Relaxed structures from a DFT study of these cases:
- a 2-atom Mn cluster on graphene
- a single Mn adatom on graphene
- a 3-atom Mn cluster on graphene
- a 4-atom Mn cluster on graphene
- a 5-atom Mn cluster on graphene
- a 6-atom Mn cluster on graphene

They can include metastable forms and reference structures, such as a clean host or a free molecule. Learned potentials proposed many of the starting structures, and made any amorphous part.

A slab (C50Mn5, net moment 1 μB), relaxed in PBEsol:
55
Lattice="12.294 0 0 6.147 10.6469 0 0 0 18.5294" pbc="T T F"
C 6.147 2.125 1.84
C 6.147 0.696 1.928
C 0 0 2.003
C 1.225 0.708 2.005
C 3.67 0.701 1.97
C 8.624 0.701 1.971
C 11.069 0.708 2.005
C 3.665 2.124 1.987
C 8.629 2.124 1.988
C 11.068 2.133 2.017
C 13.52 2.133 2.016
C 2.439 2.847 2.02
C 4.902 2.843 1.955
C 7.391 2.843 1.957
C 9.855 2.846 2.021
C 12.294 2.843 2.023
C 4.911 4.281 2.003
C 7.383 4.281 2.004
C 9.844 4.264 2.027
C 12.294 4.259 2.03
C 14.744 4.264 2.026
C 3.672 4.982 2.023
C 6.147 4.99 1.962
C 8.621 4.982 2.023
C 11.068 4.97 2.03
C 13.52 4.971 2.03
C 6.147 6.411 1.995
C 8.611 6.39 2.016
C 11.065 6.388 2.03
C 13.523 6.388 2.03
C 15.977 6.39 2.016
C 4.917 7.104 2.004
C 7.377 7.104 2.005
C 9.838 7.096 2.022
C 12.294 7.094 2.028
C 14.749 7.096 2.022
C 4.919 8.518 2.004
C 7.375 8.518 2.004
C 9.836 8.512 2.018
C 12.294 8.508 2.023
C 14.752 8.513 2.017
C 6.147 9.228 2
C 8.601 9.225 2.008
C 11.06 9.207 2.023
C 13.528 9.207 2.023
C 15.987 9.225 2.008
C 8.586 10.636 2.001
C 11.048 10.632 1.999
C 13.54 10.632 2
C 16.002 10.636 2.001
Mn 4.92 1.43 3.69
Mn 7.379 1.431 3.694
Mn 6.146 3.606 3.723
Mn 12.294 10.467 5.084
Mn 6.145 2.19 5.555

A slab (C50Mn5, net moment 2.1 μB), relaxed in rev-vdW-DF2:
55
Lattice="12.3195 0 0 6.1598 10.669 0 0 0 18.5679" pbc="T T F"
C 6.16 0.699 1.946
C 6.16 2.131 1.91
C 0 -0.001 2.035
C 1.229 0.71 2.038
C 3.684 0.704 2.007
C 8.636 0.703 2.008
C 11.092 0.709 2.039
C 3.678 2.132 2.027
C 8.642 2.131 2.027
C 11.091 2.136 2.047
C 13.548 2.136 2.047
C 2.45 2.85 2.045
C 4.917 2.85 1.993
C 9.869 2.85 2.046
C 12.319 2.846 2.05
C 7.403 2.85 1.994
C 4.92 4.285 1.993
C 7.399 4.285 1.993
C 9.862 4.271 2.033
C 12.319 4.268 2.042
C 14.777 4.272 2.033
C 3.685 4.989 2.011
C 6.16 4.997 1.96
C 8.634 4.988 2.011
C 11.09 4.98 2.032
C 13.548 4.98 2.032
C 6.159 6.42 1.978
C 8.627 6.404 1.998
C 11.088 6.4 2.012
C 13.55 6.4 2.011
C 16.011 6.405 1.998
C 4.926 7.118 1.99
C 7.393 7.117 1.99
C 9.858 7.111 2.001
C 12.319 7.109 2
C 14.781 7.112 2.001
C 4.929 8.537 2.006
C 7.39 8.536 2.006
C 9.855 8.531 1.994
C 12.319 8.527 1.977
C 14.784 8.531 1.994
C 6.16 9.247 2.016
C 8.62 9.245 2.008
C 11.084 9.231 1.984
C 13.555 9.231 1.983
C 16.019 9.245 2.008
C 8.61 10.661 2.024
C 11.078 10.654 1.983
C 13.561 10.655 1.982
C 16.03 10.661 2.024
Mn 4.904 1.384 3.878
Mn 7.421 1.391 3.883
Mn 6.155 3.686 3.869
Mn 12.323 10.394 5.216
Mn 6.156 2.293 5.776

A slab (C50Mn6), relaxed in r2SCAN+rVV10:
56
Lattice="12.2745 0 0 6.1372 10.63 0 0 0 18.5" pbc="T T F"
C 6.131 4.963 1.942
C 8.602 4.962 1.925
C 6.13 6.386 1.923
C 8.599 6.377 1.916
C 11.054 6.377 1.938
C 4.903 7.087 1.938
C 7.358 7.087 1.917
C 9.827 7.078 1.923
C 7.355 8.502 1.925
C 9.826 8.502 1.943
C 2.45 0.011 2.001
C 12.268 0.006 2.004
C 1.222 0.72 2.014
C 8.593 0.706 2.036
C 11.044 0.708 2.018
C 8.598 2.115 2.014
C 11.051 2.127 2.018
C 13.501 2.128 2.036
C 7.369 2.823 2.001
C 9.826 2.828 2.004
C 12.274 2.838 2.017
C 7.368 4.247 1.951
C 9.833 4.248 1.966
C 4.9 4.256 2.016
C 12.279 4.252 1.996
C 14.726 4.256 2.031
C 3.672 4.967 2.009
C 11.057 4.961 1.962
C 13.505 4.962 2
C 13.504 6.378 1.983
C 15.952 6.379 1.968
C 12.279 7.086 1.968
C 14.727 7.088 1.983
C 12.285 8.498 2.01
C 14.727 8.503 2
C 17.174 8.504 1.962
C 6.125 9.216 1.966
C 8.589 9.217 1.951
C 11.057 9.21 2.016
C 13.505 9.209 2.032
C 15.952 9.213 1.996
C 15.957 10.627 2.017
C 3.676 0.713 2.096
C 6.147 0.702 2.114
C 3.673 2.133 2.113
C 6.143 2.122 2.096
C 2.453 2.837 2.062
C 4.9 2.838 2.11
C 11.056 10.627 2.111
C 13.503 10.628 2.063
Mn 6.212 3.767 4.031
Mn 9.742 9.692 4.033
Mn 8.757 4.62 4.289
Mn 7.197 8.838 4.289
Mn 6.675 6.263 5.024
Mn 9.279 7.194 5.023

A slab (C50Mn6, net moment 0.4 μB), relaxed in r2SCAN+rVV10:
56
Lattice="12.2745 0 0 6.1372 10.63 0 0 0 18.5" pbc="T T F"
C 7.359 0.001 1.942
C 9.809 0.001 1.931
C 4.911 7.085 1.913
C 4.91 8.501 1.903
C 14.726 8.511 1.935
C 6.142 9.215 1.918
C 13.495 9.219 1.948
C 15.955 9.21 1.906
C 0.01 -0.001 1.95
C 2.458 0.003 1.968
C 4.909 0.003 1.97
C 1.234 0.71 1.976
C 3.685 0.71 1.975
C 6.131 0.71 1.962
C 8.584 0.709 1.955
C 11.048 0.711 1.963
C 1.231 2.129 2.024
C 3.685 2.124 1.982
C 6.133 2.124 1.974
C 8.585 2.131 2.011
C 2.457 2.833 2.014
C 4.909 2.83 1.976
C 7.362 2.833 2.003
C 2.456 4.247 2.026
C 4.909 4.248 1.968
C 7.366 4.249 2.023
C 3.685 4.952 1.976
C 6.136 4.955 1.98
C 3.686 6.373 1.95
C 6.135 6.369 1.961
C 7.367 7.086 1.989
C 14.729 7.086 1.961
C 7.371 8.511 1.954
C 9.824 8.504 2.016
C 12.27 8.508 2.003
C 8.596 9.217 1.975
C 11.046 9.214 1.996
C 11.049 2.13 2.057
C 9.814 2.837 2.078
C 12.281 2.836 2.079
C 9.819 4.253 2.114
C 12.275 4.252 2.113
C 8.591 4.955 2.085
C 11.048 4.961 2.125
C 13.502 4.954 2.082
C 8.595 6.378 2.08
C 11.048 6.379 2.106
C 13.499 6.378 2.06
C 9.825 7.091 2.078
C 12.267 7.092 2.068
Mn 10.681 0.861 4.233
Mn 14.476 6.814 4.3
Mn 7.547 7.051 4.406
Mn 4.854 6.971 4.683
Mn 6.033 9.306 4.654
Mn 15.502 9.246 4.903

A slab (C50Mn6, net moment 27 μB), relaxed in r2SCAN+rVV10:
56
Lattice="12.2745 0 0 6.1372 10.63 0 0 0 18.5" pbc="T T F"
C 1.226 0.7 1.916
C 1.229 2.127 1.867
C 2.461 2.838 1.918
C 12.266 2.837 1.917
C 7.366 -0.001 2.035
C 3.689 0.704 1.984
C 6.139 0.707 2.027
C 8.588 0.707 2.023
C 11.037 0.703 1.974
C 3.695 2.13 1.958
C 6.142 2.127 2.017
C 8.591 2.127 2.016
C 11.037 2.128 1.958
C 4.917 2.838 1.993
C 7.364 2.835 2.022
C 9.81 2.837 1.997
C 2.465 4.261 1.958
C 4.916 4.255 2
C 7.366 4.253 2.021
C 9.817 4.255 2.007
C 12.268 4.26 1.968
C 3.689 4.965 1.993
C 6.138 4.961 2.018
C 8.589 4.961 2.022
C 11.038 4.965 2.002
C 13.502 4.969 1.984
C 3.686 6.381 2.016
C 6.139 6.379 2.021
C 8.593 6.378 2.025
C 11.046 6.381 2.022
C 13.504 6.39 2.02
C 4.91 7.085 2.022
C 7.364 7.083 2.022
C 9.818 7.085 2.027
C 12.273 7.089 2.03
C 14.729 7.089 2.026
C 4.91 8.502 2.016
C 7.366 8.5 2.007
C 9.822 8.502 2.022
C 12.276 8.505 2.038
C 14.73 8.505 2.035
C 6.135 9.203 1.997
C 8.591 9.203 2.002
C 11.048 9.21 2.03
C 13.5 9.212 2.039
C 15.953 9.21 2.023
C 6.134 10.62 1.959
C 8.596 10.62 1.968
C 11.058 10.626 2.021
C 15.948 10.625 2.014
Mn 2.627 1.315 4.08
Mn 12.092 1.307 4.073
Mn 13.494 3.74 4.072
Mn 1.226 0.542 6.213
Mn 2.577 2.914 6.214
Mn 12.122 2.919 6.206

A slab (C50Mn6, net moment 27 μB), relaxed in r2SCAN+rVV10:
56
Lattice="12.2745 0 0 6.1372 10.63 0 0 0 18.5" pbc="T T F"
C 7.354 0.002 1.933
C 8.585 0.706 1.899
C 15.962 9.204 1.936
C 15.957 10.626 1.899
C 2.458 -0.001 2.022
C 4.907 0 1.998
C 1.233 0.709 2.014
C 3.68 0.71 2.015
C 6.125 0.71 1.966
C 11.052 0.708 1.952
C 1.232 2.129 2.01
C 3.681 2.127 2.019
C 6.128 2.128 1.99
C 8.589 2.134 1.953
C 11.054 2.134 1.966
C 2.453 2.836 2.022
C 4.903 2.836 2.015
C 7.353 2.839 1.997
C 9.822 2.842 1.968
C 12.278 2.839 1.999
C 2.457 4.255 2.028
C 4.91 4.254 2.025
C 7.363 4.259 2.017
C 9.822 4.258 2.001
C 12.278 4.256 2.018
C 3.681 4.96 2.027
C 6.133 4.961 2.025
C 8.591 4.963 2.013
C 11.048 4.961 2.018
C 13.502 4.961 2.029
C 3.685 6.377 2.016
C 6.14 6.379 2.019
C 8.595 6.379 2.024
C 11.049 6.378 2.03
C 13.503 6.378 2.03
C 4.911 7.084 2.002
C 7.365 7.084 2.02
C 9.82 7.085 2.027
C 12.272 7.085 2.03
C 14.73 7.079 2.018
C 4.919 8.497 1.97
C 7.37 8.502 2.015
C 9.82 8.502 2.025
C 12.268 8.502 2.015
C 14.732 8.499 1.983
C 6.142 9.204 1.99
C 8.593 9.211 2.022
C 11.042 9.211 2.012
C 13.493 9.21 1.981
C 6.148 10.626 1.996
Mn 14.763 9.967 4.089
Mn 11.044 0.753 4.285
Mn 8.582 2.141 4.299
Mn 7.768 0.597 6.299
Mn 16.291 9.887 6.285
Mn 10.102 1.943 6.468

A slab (C50Mn6, net moment 8.7 μB), relaxed in r2SCAN+rVV10:
56
Lattice="12.2745 0 0 6.1372 10.63 0 0 0 18.5" pbc="T T F"
C 9.829 8.509 1.95
C 2.454 0.01 1.974
C 4.914 0.006 1.95
C 9.819 0 2.038
C 12.272 0.005 2.036
C 1.225 0.715 2.01
C 3.685 0.714 1.953
C 6.141 0.707 1.962
C 8.593 0.706 2.016
C 11.046 0.709 2.043
C 3.679 2.127 1.962
C 6.135 2.12 1.953
C 8.594 2.12 2.01
C 11.048 2.125 2.043
C 13.501 2.128 2.016
C 2.452 2.836 1.992
C 4.906 2.829 1.95
C 7.366 2.824 1.975
C 9.822 2.83 2.036
C 12.275 2.834 2.039
C 4.899 4.247 1.961
C 7.365 4.241 1.969
C 9.828 4.245 2.036
C 12.278 4.25 2.04
C 14.726 4.251 2.004
C 3.674 4.96 1.99
C 6.128 4.956 1.951
C 8.6 4.958 2.006
C 11.055 4.956 2.039
C 13.503 4.96 2.026
C 6.129 6.383 1.987
C 8.6 6.374 1.971
C 11.057 6.376 2.016
C 13.504 6.377 2.022
C 15.95 6.377 2.011
C 4.899 7.089 2.016
C 7.357 7.091 1.971
C 9.828 7.082 1.987
C 12.281 7.087 2.011
C 14.728 7.088 2.022
C 7.357 8.507 2.005
C 12.282 8.505 1.989
C 14.729 8.505 2.026
C 17.176 8.509 2.039
C 6.129 9.22 2.035
C 8.592 9.223 1.969
C 11.058 9.217 1.961
C 13.505 9.214 2.004
C 15.953 9.215 2.039
C 13.505 10.629 1.992
Mn 6.603 4.633 4.178
Mn 9.359 8.834 4.177
Mn 9.096 5.997 4.341
Mn 6.866 7.47 4.343
Mn 7.283 5.659 6.404
Mn 8.681 7.807 6.404

A slab (C50Mn6, net moment 1.3 μB), relaxed in r2SCAN+rVV10:
56
Lattice="12.2745 0 0 6.1372 10.63 0 0 0 18.5" pbc="T T F"
C 4.914 8.508 1.897
C 6.148 9.222 1.912
C 0.008 0.007 1.961
C 2.46 0.002 1.997
C 4.906 0.001 2.011
C 7.352 0.002 1.999
C 9.816 0.016 1.964
C 1.232 0.712 1.995
C 3.683 0.71 2.015
C 6.132 0.711 2.017
C 8.582 0.717 2.01
C 11.054 0.718 1.987
C 1.229 2.127 2.019
C 3.682 2.125 2.028
C 6.135 2.126 2.029
C 8.589 2.135 2.026
C 11.051 2.135 2.014
C 2.456 2.833 2.03
C 4.909 2.832 2.031
C 7.363 2.836 2.03
C 9.82 2.839 2.021
C 12.277 2.837 2.023
C 2.455 4.247 2.029
C 4.907 4.246 2.024
C 7.367 4.25 2.022
C 9.823 4.252 2.025
C 12.275 4.253 2.027
C 3.681 4.948 2.022
C 6.139 4.949 2.011
C 8.597 4.958 2.018
C 11.05 4.96 2.024
C 13.499 4.959 2.023
C 3.675 6.367 1.996
C 6.147 6.363 1.966
C 8.607 6.371 2.01
C 11.048 6.376 2.014
C 13.489 6.371 2.006
C 4.913 7.079 1.957
C 7.376 7.077 1.985
C 9.824 7.084 2.008
C 12.272 7.083 2.001
C 14.719 7.081 1.977
C 7.372 8.513 1.97
C 9.822 8.505 2.002
C 12.269 8.505 1.988
C 14.711 8.503 1.955
C 8.603 9.219 1.994
C 11.045 9.214 2.001
C 13.485 9.217 1.973
C 15.951 9.216 1.955
Mn 15.973 7.863 3.828
Mn 6.313 7.649 3.977
Mn 15.959 10.512 4.199
Mn 5.488 9.405 5.708
Mn 4.66 6.897 5.994
Mn 15.214 8.772 6.1

A slab (C50Mn6, net moment 3.3 μB), relaxed in r2SCAN+rVV10:
56
Lattice="12.2745 0 0 6.1372 10.63 0 0 0 18.5" pbc="T T F"
C 11.047 6.378 1.938
C -0.001 -0.001 2.014
C 2.451 0.003 2.002
C 4.91 0.018 1.989
C 7.368 0.003 2
C 9.82 0 2.014
C 1.225 0.707 2.006
C 3.682 0.713 1.993
C 6.138 0.714 1.992
C 8.594 0.708 2.005
C 11.047 0.706 2.015
C 1.228 2.121 2.002
C 3.684 2.126 1.992
C 6.136 2.127 1.99
C 8.591 2.121 2
C 11.047 2.118 2.013
C 2.459 2.832 1.993
C 4.91 2.834 1.988
C 7.361 2.832 1.991
C 9.816 2.819 2.011
C 12.278 2.819 2.011
C 2.471 4.242 1.989
C 7.349 4.243 1.988
C 9.808 4.236 2.006
C 12.287 4.236 2.003
C 4.91 4.25 1.99
C 11.047 4.948 2.005
C 3.687 4.958 1.992
C 6.133 4.959 1.991
C 8.578 4.953 1.978
C 13.516 4.952 1.976
C 3.687 6.38 2
C 6.133 6.38 1.999
C 8.572 6.376 2.004
C 13.522 6.376 2.004
C 4.91 7.089 2.005
C 7.349 7.092 2.01
C 9.809 7.093 2.006
C 12.285 7.094 2.003
C 14.745 7.092 2.012
C 4.91 8.505 2.014
C 7.358 8.508 2.014
C 9.811 8.522 2.004
C 12.283 8.523 2.003
C 14.736 8.508 2.015
C 6.134 9.215 2.015
C 8.58 9.223 2.013
C 11.048 9.229 1.977
C 13.514 9.223 2.011
C 15.96 9.214 2.016
Mn 9.709 5.59 3.889
Mn 12.389 5.621 3.876
Mn 11.017 7.928 3.887
Mn 11.072 4.79 5.944
Mn 12.414 7.182 5.941
Mn 9.673 7.148 5.958

A slab (C50Mn6, net moment 3.3 μB), relaxed in r2SCAN+rVV10:
56
Lattice="12.2745 0 0 6.1372 10.63 0 0 0 18.5" pbc="T T F"
C 12.274 8.504 1.938
C 0 0.001 2.015
C 2.448 0.004 2.014
C 4.902 0.019 2.003
C 7.372 0.019 2.001
C 9.826 0.004 2.014
C 1.224 0.71 2.016
C 3.671 0.719 2.011
C 6.137 0.726 1.978
C 8.604 0.719 2.011
C 11.05 0.71 2.016
C 1.226 2.126 2.015
C 3.679 2.129 2.001
C 6.137 2.145 1.989
C 8.596 2.129 2.001
C 11.048 2.125 2.015
C 2.453 2.833 2.006
C 4.909 2.84 1.993
C 7.365 2.839 1.993
C 9.822 2.833 2.006
C 12.274 2.831 2.016
C 2.456 4.247 2.002
C 9.819 4.247 2
C 12.275 4.244 2.015
C 4.911 4.253 1.991
C 7.363 4.253 1.99
C 11.044 4.944 2.012
C 13.505 4.945 2.013
C 3.686 4.958 1.994
C 6.137 4.961 1.989
C 8.588 4.958 1.992
C 3.699 6.369 1.989
C 6.138 6.377 1.99
C 8.576 6.369 1.987
C 11.035 6.362 2.004
C 13.515 6.362 2.006
C 4.914 7.085 1.992
C 7.361 7.085 1.992
C 9.806 7.078 1.975
C 12.275 7.074 2.004
C 14.744 7.078 1.978
C 4.914 8.506 2.001
C 7.36 8.506 2.001
C 9.8 8.502 2.003
C 14.75 8.501 2
C 6.137 9.215 2.006
C 8.576 9.218 2.011
C 11.036 9.219 2.003
C 13.513 9.219 2.001
C 15.972 9.218 2.01
Mn 10.933 7.74 3.874
Mn 13.62 7.738 3.886
Mn 12.284 10.059 3.891
Mn 12.26 6.913 5.933
Mn 10.891 9.292 5.942
Mn 13.632 9.287 5.965

A slab (C50Mn6, net moment 12 μB), relaxed in r2SCAN+rVV10:
56
Lattice="12.2745 0 0 6.1372 10.63 0 0 0 18.5" pbc="T T F"
C 13.503 4.955 1.936
C 3.687 6.385 1.932
C 13.507 6.383 1.896
C 4.908 7.095 1.945
C 12.274 7.093 1.912
C 14.741 7.095 1.911
C 14.738 8.509 1.938
C 2.454 0.002 2.049
C 7.368 0.004 2.006
C 9.821 0.002 1.998
C 1.227 0.705 2.038
C 6.137 0.712 2.03
C 8.594 0.707 2.012
C 11.047 0.706 2.015
C 1.226 2.119 2.03
C 3.685 2.124 2.044
C 6.136 2.123 2.024
C 8.592 2.124 2.027
C 11.047 2.12 2.025
C 2.456 2.829 2.033
C 4.911 2.83 2.018
C 7.366 2.828 2.023
C 9.816 2.83 2.034
C 12.271 2.82 2.014
C 2.463 4.247 1.982
C 4.909 4.247 1.988
C 7.367 4.242 2.006
C 9.811 4.241 2.049
C 12.272 4.238 1.978
C 3.687 4.958 1.967
C 6.135 4.957 1.974
C 8.596 4.952 2.031
C 11.043 4.953 2.037
C 6.136 6.383 1.958
C 8.596 6.383 2.024
C 11.041 6.381 2.004
C 7.364 7.095 1.998
C 9.808 7.094 2.021
C 4.912 8.509 1.957
C 7.362 8.512 2.012
C 9.811 8.508 2.03
C 12.276 8.515 1.966
C 6.137 9.217 1.994
C 8.589 9.217 2.036
C 11.042 9.218 2.04
C 13.506 9.221 1.968
C 15.961 9.216 1.963
C 6.136 10.629 2.016
C 4.909 0.007 2.053
C 3.682 0.709 2.058
Mn 12.325 5.699 3.812
Mn 7.042 5.712 4.184
Mn 12.017 8.271 4.426
Mn 14.422 4.232 4.587
Mn 14.425 7.071 4.821
Mn 4.42 5.625 4.909

A slab (C50Mn6, net moment 1.2 μB), relaxed in r2SCAN+rVV10:
56
Lattice="12.2745 0 0 6.1372 10.63 0 0 0 18.5" pbc="T T F"
C 6.149 0.702 1.836
C 3.673 2.131 1.845
C 6.148 2.121 1.847
C 11.057 10.623 1.848
C 3.679 0.708 1.892
C 8.597 0.706 1.941
C 4.909 2.837 1.891
C 13.507 9.21 1.94
C 13.508 10.627 1.894
C 12.27 0 2.006
C 1.212 0.709 1.969
C 11.044 0.709 2.003
C 8.603 2.121 1.977
C 11.045 2.123 2.02
C 13.488 2.125 1.978
C 2.444 2.841 1.958
C 7.375 2.831 1.954
C 9.821 2.833 2.035
C 12.27 2.835 2.019
C 4.907 4.267 1.956
C 12.273 4.253 2.04
C 14.724 4.266 1.976
C 3.674 4.975 1.968
C 6.135 4.968 2.049
C 13.5 4.964 2.017
C 13.503 6.381 2.018
C 15.954 6.383 2.004
C 4.91 7.091 2.043
C 12.276 7.086 2.034
C 14.727 7.09 2.001
C 12.284 8.497 1.976
C 14.732 8.506 1.98
C 17.183 8.505 2.033
C 6.134 9.21 2.044
C 11.055 9.205 1.954
C 15.957 9.213 1.991
C 8.578 10.625 1.956
C 15.957 10.628 1.98
C 7.373 4.253 2.075
C 9.822 4.252 2.084
C 8.602 4.963 2.118
C 11.05 4.959 2.079
C 6.136 6.388 2.089
C 8.596 6.376 2.137
C 11.049 6.375 2.084
C 7.364 7.087 2.123
C 9.823 7.077 2.119
C 7.356 8.5 2.09
C 9.823 8.496 2.076
C 8.585 9.211 2.051
Mn 6.066 3.27 3.916
Mn 10.029 10.131 3.926
Mn 3.529 2.225 4.03
Mn 5.75 0.943 5.189
Mn 3.312 0.864 6.214
Mn 4.604 3.099 6.206

A slab (C50Mn6, net moment 6 μB), relaxed in r2SCAN+rVV10:
56
Lattice="12.2745 0 0 6.1372 10.63 0 0 0 18.5" pbc="T T F"
C 4.913 2.821 1.936
C 6.152 4.966 1.922
C 6.147 6.394 1.904
C 7.378 7.096 1.932
C 12.274 0.002 2.005
C 1.225 0.705 1.987
C 3.68 0.699 1.98
C 6.137 0.699 2.018
C 11.047 0.709 2.043
C 3.676 2.113 1.968
C 6.136 2.116 1.995
C 11.044 2.123 2.046
C 13.492 2.119 1.99
C 2.442 2.826 1.969
C 7.374 2.834 2.047
C 12.267 2.829 2.023
C 4.914 4.247 1.971
C 12.263 4.247 2.026
C 14.712 4.243 1.984
C 7.378 4.256 1.963
C 9.82 4.251 2.023
C 3.672 4.955 2.033
C 8.605 4.965 1.979
C 11.041 4.962 2.016
C 13.491 4.958 2.003
C 8.602 6.381 1.956
C 11.044 6.379 1.99
C 13.489 6.385 1.991
C 4.921 7.098 1.95
C 9.823 7.09 1.974
C 12.269 7.09 1.99
C 14.718 7.095 2.013
C 4.916 8.514 1.986
C 7.371 8.511 1.955
C 9.821 8.504 1.975
C 12.271 8.508 2.006
C 6.142 9.219 1.976
C 8.597 9.213 1.97
C 11.046 9.211 1.993
C 13.494 9.219 2.044
C 8.591 10.626 1.978
C 11.048 10.624 1.996
C 7.363 0 2.054
C 9.821 0.003 2.067
C 8.596 0.71 2.077
C 8.602 2.12 2.074
C 9.821 2.832 2.055
C 15.956 6.38 2.059
C 14.726 8.511 2.054
C 15.962 9.222 2.051
Mn 6.066 3.706 3.934
Mn 3.876 4.975 4.181
Mn 5.81 6.56 4.285
Mn 15.269 7.32 4.322
Mn 3.559 2.616 4.482
Mn 13.79 4.875 4.553

A slab (C50Mn6, net moment 8 μB), relaxed in r2SCAN+rVV10:
56
Lattice="12.2745 0 0 6.1372 10.63 0 0 0 18.5" pbc="T T F"
C 4.911 4.245 1.935
C 3.689 4.96 1.915
C 6.134 4.955 1.936
C 6.134 6.386 1.919
C 13.51 6.385 1.917
C 15.958 6.389 1.859
C 4.908 7.097 1.891
C 14.745 7.097 1.853
C 14.74 8.508 1.921
C 17.187 8.511 1.924
C 15.963 9.219 1.942
C 2.453 0.001 2.037
C 4.906 0.003 2.042
C 7.369 0.01 2.027
C 9.822 0.001 1.997
C 12.273 -0.001 2.009
C 1.225 0.705 2.033
C 3.681 0.707 2.038
C 6.137 0.714 2.03
C 8.594 0.709 2.022
C 11.047 0.706 2.017
C 1.221 2.115 2.04
C 3.686 2.12 2.016
C 6.137 2.122 2.006
C 8.592 2.124 2.039
C 11.047 2.119 2.046
C 2.457 2.824 2.026
C 4.91 2.829 1.979
C 7.367 2.827 2.016
C 12.269 2.816 2.049
C 2.469 4.242 1.96
C 7.367 4.242 1.993
C 8.593 4.951 2.05
C 13.509 4.959 2.019
C 8.594 6.386 2.045
C 7.362 7.097 1.978
C 12.278 7.087 1.972
C 7.361 8.513 1.996
C 9.813 8.512 2.043
C 12.273 8.515 2.02
C 6.138 9.216 1.973
C 8.59 9.218 2.031
C 11.035 9.223 2.045
C 13.511 9.223 2.003
C 9.816 2.83 2.06
C 9.81 4.239 2.082
C 12.267 4.237 2.061
C 11.041 4.951 2.074
C 11.036 6.379 2.057
C 9.81 7.093 2.06
Mn 12.304 5.683 3.893
Mn 7.053 5.72 4.078
Mn 14.528 4.261 4.213
Mn 12.874 8.236 4.182
Mn 4.469 5.635 4.907
Mn 14.268 6.497 5.545

A slab (C50Mn6, net moment 4.4 μB), relaxed in PBEsol:
56
Lattice="12.294 0 0 6.147 10.6469 0 0 0 18.5294" pbc="T T F"
C 4.918 2.817 1.839
C 4.925 4.243 1.8
C 3.683 4.959 1.84
C 6.16 4.965 1.811
C 3.687 0.7 1.908
C 3.684 2.111 1.859
C 2.456 2.815 1.923
C 7.389 4.256 1.925
C 6.159 6.395 1.917
C 7.391 7.108 1.942
C 8.606 10.644 1.933
C 12.294 0.005 2.002
C 1.231 0.707 1.961
C 6.144 0.703 2.008
C 1.23 2.121 1.978
C 6.145 2.119 1.961
C 7.381 2.836 2.02
C 2.461 4.238 2.019
C 8.615 4.973 1.994
C 8.612 6.391 1.964
C 4.933 7.113 1.985
C 9.836 7.101 1.994
C 7.384 8.522 1.958
C 9.835 8.518 1.971
C 12.288 8.524 2.048
C 17.219 8.537 2.017
C 6.149 9.237 1.984
C 8.61 9.226 1.952
C 11.064 9.227 1.993
C 11.065 10.642 1.962
C 7.374 0.005 2.077
C 9.837 0.01 2.086
C 8.606 0.714 2.096
C 11.067 0.714 2.054
C 8.61 2.128 2.084
C 11.063 2.13 2.073
C 9.835 2.838 2.084
C 12.29 2.834 2.061
C 12.274 4.247 2.11
C 9.831 4.259 2.065
C 11.056 4.969 2.091
C 13.511 4.964 2.128
C 3.693 6.376 2.064
C 11.057 6.391 2.05
C 13.503 6.402 2.115
C 12.28 7.106 2.066
C 14.742 7.114 2.102
C 14.752 8.54 2.111
C 13.518 9.238 2.091
C 15.987 9.244 2.082
Mn 5.973 4.095 3.769
Mn 3.611 4.95 3.851
Mn 5.312 6.642 4.073
Mn 13.773 5.034 4.207
Mn 15.06 7.072 4.166
Mn 4.812 4.923 5.699

A slab (C50Mn6, net moment 3.8 μB), relaxed in rev-vdW-DF2:
56
Lattice="12.3195 0 0 6.1598 10.669 0 0 0 18.5679" pbc="T T F"
C 16.007 6.404 1.801
C 4.929 7.121 1.804
C 3.689 4.964 1.887
C 13.537 4.978 1.943
C 6.175 6.401 1.888
C 13.533 6.396 1.917
C 14.769 7.114 1.867
C 4.934 8.548 1.872
C 7.4 8.547 1.947
C 6.174 9.259 1.922
C 0.003 0.001 1.989
C 2.466 0.003 2.023
C 1.234 0.711 2.018
C 11.086 0.713 2.038
C 1.23 2.132 2.028
C 3.695 2.128 2.043
C 2.459 2.838 2.022
C 12.317 2.843 2.027
C 4.927 4.26 1.999
C 12.314 4.265 1.999
C 14.772 4.26 1.971
C 6.168 4.976 1.999
C 8.63 4.977 2.042
C 11.085 4.978 2.018
C 8.633 6.402 2.021
C 11.085 6.399 2.012
C 7.404 7.119 1.972
C 9.858 7.114 2.026
C 12.316 7.11 1.985
C 9.858 8.537 2.027
C 12.318 8.537 2.035
C 14.777 8.535 1.989
C 8.628 9.251 2.003
C 16.018 9.251 1.991
C 4.929 0 2.076
C 7.391 -0.001 2.104
C 9.857 0.01 2.066
C 3.698 0.711 2.053
C 6.159 0.71 2.104
C 8.624 0.712 2.105
C 6.16 2.132 2.1
C 8.625 2.133 2.106
C 11.088 2.134 2.055
C 4.927 2.836 2.061
C 7.394 2.844 2.101
C 9.855 2.844 2.077
C 7.401 4.264 2.063
C 9.856 4.266 2.051
C 11.087 9.247 2.054
C 13.542 9.25 2.064
Mn 16.138 7.593 3.604
Mn 3.77 5.076 4.057
Mn 6.015 6.358 4.053
Mn 15.117 6.746 5.496
Mn 5.099 8.057 5.499
Mn 5.072 5.41 6.068
